Relaxed structures from a DFT study of a free-standing (100) film of 3 cation layers cut from brookite (Pbca) TiO2; indexed on a 9.2 × 5.4 × 5.1 Å cell, bare

They can include metastable forms, forms that only their symmetry keeps from distorting, and reference structures, such as a clean host or a free molecule. Many lattices were held, and may come from another functional. Learned potentials proposed many of the starting structures, and made any amorphous part.

A film (12 O and 6 Ti atoms), relaxed in r2SCAN+rVV10:
18
Lattice="5.1229 0 0 0 5.4414 0 0 0 20.5" pbc="T T F"
O 3.555 3.481 7.002
O 0.994 4.605 7.002
Ti 2.109 3.542 8.039
Ti 4.67 4.544 8.039
O 0.307 3.212 8.989
O 2.869 4.873 8.989
O 0.228 0.589 9.263
O 2.789 2.055 9.263
Ti 1.863 0.662 10.241
Ti 4.425 1.982 10.241
O 4.176 3.497 11.344
O 1.614 4.589 11.345
O 3.479 0.82 11.411
O 0.917 1.824 11.411
Ti 0.844 3.457 12.489
Ti 3.405 4.628 12.489
O 2.323 3.502 13.498
O 4.885 4.583 13.498
